Relaxed surfaces of TmAl2Ge2 (P63/mmc)

Miller indices refer to the conventional cell with roughly a = 4.2 Å, c = 13.3 Å. A slab's termination, or an adsorbate's site, needn't be the most stable one. Unless it was free, the lattice is the bulk crystal's, which may come from another functional.

A (0001) slab (4 Al, 4 Ge and 2 Tm atoms), relaxed in r2SCAN:
10
Lattice="4.1958 0 0 -2.0979 3.6337 0 0 0 26.5927" pbc="T T F"
Al 0 2.422 7.806
Ge 2.098 1.211 8.007
Tm 0 0 9.988
Ge 2.098 1.211 11.693
Al 0 2.422 12.327
Al 2.098 1.211 14.266
Ge 0 2.422 14.899
Tm 0 0 16.605
Ge 0 2.422 18.585
Al 2.098 1.211 18.787

A (10-12) slab (16 Al, 16 Ge and 8 Tm atoms), relaxed in r2SCAN:
40
Lattice="4.1958 0 0 0 15.1148 0 0 0 27.4399" pbc="T T F"
Ge 2.098 3.751 7.596
Al 0 11.896 8.329
Ge 2.098 10.61 8.572
Al 2.098 6.125 8.683
Ge 0 14.308 8.768
Al 0 3.829 8.952
Tm 2.098 1.28 9.076
Tm 0 8.59 9.097
Al 2.098 13.239 9.827
Ge 0 6.055 10.307
Ge 0 2.087 10.877
Al 2.098 10.222 11.096
Ge 0 9.087 11.933
Al 0 4.347 12.071
Tm 0 14.521 12.088
Al 2.098 2.05 12.229
Tm 2.098 6.935 12.18
Ge 2.098 12.456 12.266
Al 0 11.349 13.09
Ge 2.098 4.312 13.452
Ge 2.098 0.32 13.988
Al 0 8.398 14.35
Al 2.098 2.583 15.211
Ge 2.098 7.291 15.174
Tm 2.098 12.812 15.26
Al 0 0.285 15.369
Tm 0 5.226 15.352
Ge 0 10.66 15.507
Al 2.098 9.525 16.344
Ge 0 2.545 16.563
Ge 0 13.693 17.133
Al 2.098 6.508 17.613
Tm 0 11.157 18.343
Tm 2.098 3.352 18.364
Al 0 0.803 18.488
Ge 0 5.439 18.672
Al 2.098 13.622 18.757
Ge 2.098 9.137 18.868
Al 0 7.851 19.11
Ge 2.098 0.881 19.844

A (10-11) slab (12 Al, 12 Ge and 6 Tm atoms), relaxed in r2SCAN with the first 13 atoms held:
30
Lattice="4.1958 0 0 2.0979 13.7422 0 0 0 25.9388" pbc="T T F"
Tm 2.098 2.235 11.154
Al 2.098 11.516 11.187
Ge 4.196 7.274 11.28
Ge 4.196 0.243 11.864
Ge 4.196 10.617 12.197
Ge 4.196 3.586 12.781
Tm 2.098 8.625 12.906
Al 4.196 13.086 12.874
Al 4.196 6.055 13.458
Al 2.098 3.844 14.107
Tm 4.196 1.274 14.659
Al 4.196 10.555 14.692
Ge 2.098 6.313 14.784
Ge 2.098 1.164 8.046
Tm 4.196 3.103 8.1
Al 4.196 12.491 8.203
Ge 2.098 11.311 8.645
Ge 2.098 4.72 9.083
Al 4.196 0.377 9.364
Tm 4.196 9.538 9.571
Al 2.098 7.212 9.749
Al 4.196 4.813 10.573
Ge 4.196 13.086 15.415
Ge 2.098 9.618 15.954
Al 2.098 12.041 16.118
Tm 4.196 7.632 16.237
Ge 2.098 2.551 16.318
Al 2.098 5.259 17.076
Al 4.196 3.474 17.294
Ge 4.196 5.661 18.427

A (10-13) slab (16 Al, 16 Ge and 8 Tm atoms), relaxed in r2SCAN:
40
Lattice="4.1958 0 0 2.0979 17.1603 0 0 0 26.2154" pbc="T T F"
Al 2.098 5.537 7.795
Al 4.196 10.921 8.168
Ge 2.098 9.663 8.294
Tm 4.196 7.559 8.361
Ge 4.196 0.472 8.645
Ge 4.196 4.702 8.901
Ge 4.196 13.14 9.167
Tm 2.098 15.051 9.825
Al 2.098 11.831 9.945
Al 2.098 0.393 10.044
Al 4.196 2.523 10.118
Al 2.098 8.711 10.653
Tm 2.098 5.318 10.951
Ge 4.196 7.454 11.202
Ge 2.098 2.526 11.65
Ge 4.196 15.575 11.737
Ge 2.098 10.705 12.244
Tm 4.196 12.772 12.521
Al 4.196 9.446 12.766
Al 2.098 0.547 13.123
Al 2.098 15.307 13.092
Al 4.196 6.409 13.449
Tm 4.196 3.082 13.694
Ge 2.098 5.149 13.971
Ge 4.196 0.28 14.478
Ge 2.098 13.329 14.565
Ge 4.196 8.401 15.013
Tm 2.098 10.537 15.265
Al 2.098 7.144 15.562
Al 4.196 13.332 16.098
Al 2.098 15.462 16.171
Al 2.098 4.023 16.27
Tm 2.098 0.803 16.391
Ge 4.196 2.714 17.048
Ge 4.196 11.153 17.314
Ge 4.196 15.383 17.57
Ge 2.098 6.191 17.921
Tm 4.196 8.295 17.855
Al 4.196 4.934 18.047
Al 2.098 10.317 18.42

A (0001) slab with H added as an adsorbate (12 Al, 12 Ge, 1 H and 6 Tm atoms), relaxed in r2SCAN with the first 15 atoms held:
31
Lattice="0 7.2673 0 -6.2937 3.6337 0 0 0 26.5927" pbc="T T F"
Al -4.196 2.422 6.556
Al 0 2.422 6.556
Al -2.098 6.056 6.556
Ge -2.098 1.211 6.757
Ge -4.196 4.845 6.757
Ge 0 4.845 6.757
Tm 0 0 8.738
Tm -2.098 3.634 8.738
Tm -4.196 7.267 8.738
Ge -2.098 1.211 10.443
Ge -4.196 4.845 10.443
Ge 0 4.845 10.443
Al -4.196 2.422 11.077
Al 0 2.422 11.077
Al -2.098 6.056 11.077
Al -2.098 1.211 13.017
Al -4.196 4.845 12.97
Al 0 4.845 13.017
Ge -4.196 2.438 13.647
Ge -6.28 6.048 13.647
Ge -2.112 6.048 13.647
Tm -2.087 3.627 15.394
Tm -4.196 7.28 15.394
Tm -0.011 7.261 15.394
Ge -4.196 2.425 17.192
Ge -6.292 6.055 17.192
Ge -2.1 6.055 17.192
Al -2.098 1.211 17.633
Al 0 4.845 17.633
Al -4.196 4.845 18.017
H -4.196 4.845 19.6

A (0001) slab with N added as an adsorbate (12 Al, 12 Ge, 1 N and 6 Tm atoms), relaxed in r2SCAN with the first 15 atoms held:
31
Lattice="0 7.2673 0 -6.2937 3.6337 0 0 0 26.5927" pbc="T T F"
Al -4.196 2.422 6.556
Al 0 2.422 6.556
Al -2.098 6.056 6.556
Ge -2.098 1.211 6.757
Ge -4.196 4.845 6.757
Ge 0 4.845 6.757
Tm 0 0 8.738
Tm -2.098 3.634 8.738
Tm -4.196 7.267 8.738
Ge -2.098 1.211 10.443
Ge -4.196 4.845 10.443
Ge 0 4.845 10.443
Al -4.196 2.422 11.077
Al 0 2.422 11.077
Al -2.098 6.056 11.077
Al -2.103 1.214 12.985
Al -4.191 4.848 12.985
Al 0 4.839 12.985
Ge -4.182 2.415 13.682
Ge 0 2.438 13.682
Ge -2.112 6.048 13.682
Tm 0 0 15.275
Tm -2.098 3.634 15.545
Tm -4.196 7.267 15.545
N 0 0 17.515
Ge -3.766 2.174 17.456
Ge 0 2.919 17.456
Ge -2.528 5.808 17.456
Al -1.638 0.946 17.709
Al -4.655 4.58 17.709
Al 0 5.375 17.709

A (0001) slab with N added as an adsorbate (12 Al, 12 Ge, 1 N and 6 Tm atoms), relaxed in r2SCAN with the first 15 atoms held:
31
Lattice="0 7.2673 0 -6.2937 3.6337 0 0 0 26.5927" pbc="T T F"
Al -4.196 2.422 6.556
Al 0 2.422 6.556
Al -2.098 6.056 6.556
Ge -2.098 1.211 6.757
Ge -4.196 4.845 6.757
Ge 0 4.845 6.757
Tm 0 0 8.738
Tm -2.098 3.634 8.738
Tm -4.196 7.267 8.738
Ge -2.098 1.211 10.443
Ge -4.196 4.845 10.443
Ge 0 4.845 10.443
Al -4.196 2.422 11.077
Al 0 2.422 11.077
Al -2.098 6.056 11.077
Al -4.221 4.793 13.013
Al -6.274 8.49 12.986
Al -2.156 8.483 13.013
Ge -0.03 2.438 13.622
Ge -2.1 6.023 13.622
Ge -4.228 9.671 13.784
Tm -0.203 0.119 15.394
Tm -4.194 7.032 15.394
Tm -2.015 3.681 15.488
Ge -4.703 9.397 16.88
Ge -6.206 5.975 17.384
Ge -2.124 6.173 17.384
Al -2.212 1.427 17.507
N -3.092 3.06 17.519
Al -4.066 4.638 17.507
Al -0.209 4.724 18.15

A (0001) slab (12 Al, 12 Ge and 6 Tm atoms), relaxed in r2SCAN with the first 15 atoms held:
30
Lattice="0 7.2673 0 -6.2937 3.6337 0 0 0 26.5927" pbc="T T F"
Al -4.196 2.422 6.556
Al 0 2.422 6.556
Al -2.098 6.056 6.556
Ge -2.098 1.211 6.757
Ge -4.196 4.845 6.757
Ge 0 4.845 6.757
Tm 0 0 8.738
Tm -2.098 3.634 8.738
Tm -4.196 7.267 8.738
Ge -2.098 1.211 10.443
Ge -4.196 4.845 10.443
Ge 0 4.845 10.443
Al -4.196 2.422 11.077
Al 0 2.422 11.077
Al -2.098 6.056 11.077
Al -4.198 4.844 13.012
Al -0.003 4.843 13.01
Al -2.1 8.477 13.012
Ge -0.002 2.422 13.643
Ge -2.1 6.054 13.643
Ge -4.199 9.688 13.642
Tm -2.104 3.63 15.337
Tm -4.198 7.265 15.338
Tm -0.003 7.267 15.338
Ge -0.004 2.42 17.312
Ge -2.102 6.054 17.312
Ge -4.202 9.686 17.31
Al -4.2 4.841 17.532
Al -0.005 4.842 17.536
Al -2.103 8.477 17.532
